Relaxed point defects in Al2AsSb (Pmm2)

Each is one defect in a periodic cell, named by the atoms that it adds and removes. Nearby atoms may have rearranged, and its site needn't be the most stable one. Unless it was free, the lattice is the bulk crystal's, which may come from another functional.

One interstitial H atom (Al24As12HSb12, charge +1), loosely relaxed in r2SCAN+rVV10:
49
Lattice="-8.3554 0 5.8852 8.3554 0 5.8852 0 12.5901 0" pbc="T T T"
Al 0.01 -0.001 0.104
Sb -2.063 3.991 1.475
Sb -2.056 8.597 1.478
As -2.076 12.588 1.49
As 2.098 12.588 1.496
Al -2.223 6.294 2.677
Al 2.091 6.293 2.717
Al -2.085 1.88 3.075
Al 2.104 1.899 3.059
Al -2.079 10.709 3.076
Al 2.109 10.687 3.059
H -1.671 6.28 4.315
As -4.172 1.914 4.43
As 0.012 1.914 4.426
As 4.192 1.928 4.429
Sb -4.235 6.293 4.421
Sb 4.104 6.294 4.435
As -4.166 10.674 4.43
As 0.018 10.67 4.427
As 4.197 10.659 4.429
Sb 0.134 6.289 4.54
Al 0.029 3.926 5.83
Al -4.164 3.977 5.762
Al 4.181 3.986 5.78
Al -4.159 8.61 5.761
Al 4.188 8.601 5.782
Al 0.032 8.657 5.827
Al -4.167 -0.001 6.001
Al 0.013 12.588 5.999
Al 4.19 12.589 5.989
Sb -6.264 4.006 7.338
Sb -6.257 8.58 7.338
As 2.104 -0.001 7.375
Sb -2.092 4.046 7.36
Sb 2.117 4.022 7.391
Sb -2.086 8.542 7.36
Sb 2.122 8.566 7.39
As -2.079 12.589 7.376
Al -2.134 6.294 8.732
Al 2.029 6.295 8.706
Al -2.084 1.905 8.927
Al 2.095 1.889 8.948
Al -2.079 10.683 8.928
Al 2.101 10.699 8.948
As 0.001 1.92 10.305
Sb -0.04 6.294 10.319
As 0.006 10.668 10.304
Al 0.012 3.983 11.638
Al 0.018 8.606 11.639

One interstitial H atom (Al24As12HSb12, charge -1), loosely relaxed in r2SCAN+rVV10:
49
Lattice="-8.3554 0 5.8852 8.3554 0 5.8852 0 12.5901 0" pbc="T T T"
As -2.076 0.012 1.47
Sb 2.088 3.898 1.578
Sb 2.085 8.711 1.572
Al 2.086 6.305 2.704
Al -2.103 6.309 2.856
Al -2.106 1.945 3
Al -2.101 10.669 3.001
Al 2.086 1.55 3.216
Al 2.087 11.039 3.202
H 2.084 0.005 4.105
As -4.183 1.966 4.376
As -0.069 1.961 4.412
As 4.241 1.966 4.415
Sb -4.208 6.308 4.431
Sb 0.034 6.307 4.366
Sb 4.136 6.307 4.368
As -4.176 10.649 4.373
As -0.067 10.647 4.417
As 4.241 10.651 4.41
Al -0.01 4.026 5.734
Al 4.184 4.03 5.74
Al -0.009 8.583 5.74
Al 4.182 8.588 5.735
Al -4.244 4.001 5.794
Al -4.24 8.616 5.793
Al -4.158 0.012 5.895
Al -0.033 0.01 5.94
Al 4.205 0.013 5.938
Al 8.33 0.012 5.896
As -6.268 0.01 7.175
As 2.087 0.012 7.319
Sb -2.096 4.075 7.321
Sb 2.084 4.052 7.322
Sb 6.271 4.079 7.324
Sb -2.095 8.532 7.326
Sb 6.268 8.537 7.321
Sb 2.089 8.563 7.324
As -2.108 0.012 7.355
Al -2.08 6.302 8.744
Al 2.088 6.308 8.696
Al -2.08 1.945 8.886
Al 2.084 1.915 8.89
Al -2.078 10.669 8.884
Al 2.089 10.701 8.89
As -0.005 1.965 10.26
Sb 0.026 6.306 10.316
As -0.001 10.649 10.259
Al 0.063 4 11.679
Al 0.058 8.614 11.675
